Relaxed structures from a DFT study of CH3N(CH3)NH adsorbed on N/Ti-terminated TiN(100)

They can include metastable forms and reference structures, such as a clean host or a free molecule. Learned potentials proposed many of the starting structures, and made any amorphous part.

A slab (C2H7N50Ti48), relaxed in rev-vdW-DF2 with the first 48 atoms held:
107
Lattice="10.7848 0 0 -4.148 9.9552 0 0 0 25" pbc="T T F"
N 0.01 0 6
Ti 2.084 0.415 6
N 4.158 0.83 6
Ti 6.232 1.244 6
N 8.306 1.659 6
Ti -0.405 2.074 6
N 1.669 2.489 6
Ti 3.743 2.904 6
N 5.817 3.318 6
Ti 7.891 3.733 6
N -0.82 4.148 6
Ti 1.254 4.563 6
N 3.328 4.978 6
Ti 5.402 5.392 6
N 7.476 5.807 6
Ti -1.234 6.222 6
N 0.84 6.637 6
Ti 2.914 7.052 6
N 4.988 7.466 6
Ti 7.062 7.881 6
N -1.649 8.296 6
Ti 0.425 8.711 6
N 2.499 9.126 6
Ti 4.573 9.54 6
Ti 0.01 0 8.115
N 2.084 0.415 8.115
Ti 4.158 0.83 8.115
N 6.232 1.244 8.115
Ti 8.306 1.659 8.115
N -0.405 2.074 8.115
Ti 1.669 2.489 8.115
N 3.743 2.904 8.115
Ti 5.817 3.318 8.115
N 7.891 3.733 8.115
Ti -0.82 4.148 8.115
N 1.254 4.563 8.115
Ti 3.328 4.978 8.115
N 5.402 5.392 8.115
Ti 7.476 5.807 8.115
N -1.234 6.222 8.115
Ti 0.84 6.637 8.115
N 2.914 7.052 8.115
Ti 4.988 7.466 8.115
N 7.062 7.881 8.115
Ti -1.649 8.296 8.115
N 0.425 8.711 8.115
Ti 2.499 9.126 8.115
N 4.573 9.54 8.115
N 0.013 0.001 10.238
Ti 2.112 0.41 10.214
Ti 6.205 1.238 10.225
N 8.299 1.658 10.243
Ti -0.404 2.078 10.221
N 1.67 2.485 10.238
Ti 3.748 2.876 10.225
Ti 7.894 3.737 10.225
N -0.82 4.152 10.242
Ti 1.253 4.555 10.216
N 3.33 4.97 10.243
Ti 5.405 5.397 10.225
Ti -1.239 6.234 10.234
N 0.839 6.64 10.239
Ti 2.917 7.054 10.221
N 4.992 7.468 10.242
Ti 7.075 7.882 10.234
Ti 0.41 8.735 10.214
N 2.495 9.125 10.238
Ti 4.566 9.536 10.216
N 4.159 0.831 10.275
N 5.817 3.318 10.251
N 7.478 5.809 10.25
N -1.648 8.297 10.256
Ti 8.308 1.659 12.232
Ti 1.667 2.489 12.227
Ti 5.815 3.315 12.244
Ti -0.818 4.146 12.235
Ti 3.327 4.98 12.232
Ti 7.481 5.815 12.246
Ti 0.843 6.623 12.221
Ti 4.985 7.467 12.235
Ti 2.5 9.124 12.227
Ti 6.633 9.953 12.221
N 2.046 0.425 12.287
Ti -1.628 8.328 12.329
N 0.449 8.68 12.289
N 6.235 1.242 12.39
N -0.409 2.075 12.389
N 3.74 2.906 12.391
N 7.89 3.734 12.391
N 1.257 4.562 12.384
N 5.404 5.392 12.391
N -1.226 6.224 12.403
N 2.916 7.048 12.388
N 7.061 7.89 12.403
N 4.571 9.542 12.384
Ti 4.154 0.823 12.488
N 3.8 0.303 14.409
N -1.139 9.069 14.594
H 1.244 0.232 14.8
H 0.575 7.876 14.802
H 4.059 0.692 15.327
C -0.367 8.057 15.337
C -2.373 9.388 15.335
H -0.942 7.12 15.407
H -3.012 8.495 15.404
H -0.129 8.418 16.357
H -2.135 9.749 16.355

A slab (C2H7N50Ti48), relaxed in rev-vdW-DF2 with the first 48 atoms held:
107
Lattice="10.7848 0 0 -4.148 9.9552 0 0 0 25" pbc="T T F"
N 0.01 0 6
Ti 2.084 0.415 6
N 4.158 0.83 6
Ti 6.232 1.244 6
N 8.306 1.659 6
Ti -0.405 2.074 6
N 1.669 2.489 6
Ti 3.743 2.904 6
N 5.817 3.318 6
Ti 7.891 3.733 6
N -0.82 4.148 6
Ti 1.254 4.563 6
N 3.328 4.978 6
Ti 5.402 5.392 6
N 7.476 5.807 6
Ti -1.234 6.222 6
N 0.84 6.637 6
Ti 2.914 7.052 6
N 4.988 7.466 6
Ti 7.062 7.881 6
N -1.649 8.296 6
Ti 0.425 8.711 6
N 2.499 9.126 6
Ti 4.573 9.54 6
Ti 0.01 0 8.115
N 2.084 0.415 8.115
Ti 4.158 0.83 8.115
N 6.232 1.244 8.115
Ti 8.306 1.659 8.115
N -0.405 2.074 8.115
Ti 1.669 2.489 8.115
N 3.743 2.904 8.115
Ti 5.817 3.318 8.115
N 7.891 3.733 8.115
Ti -0.82 4.148 8.115
N 1.254 4.563 8.115
Ti 3.328 4.978 8.115
N 5.402 5.392 8.115
Ti 7.476 5.807 8.115
N -1.234 6.222 8.115
Ti 0.84 6.637 8.115
N 2.914 7.052 8.115
Ti 4.988 7.466 8.115
N 7.062 7.881 8.115
Ti -1.649 8.296 8.115
N 0.425 8.711 8.115
Ti 2.499 9.126 8.115
N 4.573 9.54 8.115
N 0.009 0 10.247
Ti 2.11 0.425 10.232
Ti 6.219 1.225 10.194
N 8.312 1.662 10.24
Ti -0.385 2.081 10.22
N 1.68 2.481 10.249
Ti 3.745 2.873 10.236
N 5.818 3.325 10.24
Ti 7.899 3.745 10.22
N -0.815 4.145 10.241
Ti 1.256 4.542 10.221
N 3.329 4.977 10.247
Ti 5.401 5.414 10.22
N 7.472 5.81 10.241
Ti -1.243 6.209 10.22
N 0.839 6.631 10.241
Ti 2.913 7.079 10.231
N 4.977 7.473 10.249
Ti 7.041 7.875 10.221
N -1.654 8.293 10.241
Ti 0.438 8.73 10.212
Ti 4.544 9.53 10.236
N 4.164 0.825 10.274
N 2.492 9.129 10.274
Ti 0.006 0.002 12.236
N 6.28 1.316 12.217
Ti 8.309 1.671 12.228
Ti 1.692 2.473 12.25
Ti 5.826 3.325 12.228
Ti -0.815 4.143 12.237
Ti 3.331 4.975 12.236
Ti 7.47 5.81 12.236
Ti 0.837 6.62 12.225
Ti 4.964 7.481 12.25
Ti -1.664 8.287 12.225
N 0.378 8.64 12.277
N 2.095 0.4 12.402
Ti 4.221 0.791 12.381
N -0.395 2.071 12.387
N 3.763 2.898 12.41
N 7.896 3.741 12.383
N 1.262 4.554 12.389
N 5.396 5.4 12.387
N -1.24 6.213 12.385
N 2.896 7.056 12.402
N 7.051 7.885 12.389
Ti 2.439 9.168 12.381
N 4.561 9.557 12.41
N 5.43 0.038 14.16
H 0.791 9.257 14.711
N 6.045 0.958 15.061
H 4.329 2.148 15.228
H 3.655 9.785 15.225
C 7.051 0.295 15.88
C 5.047 1.632 15.881
H 4.486 0.915 16.525
H 7.549 1.03 16.53
H 5.536 2.374 16.53
H 2.457 9.455 16.523
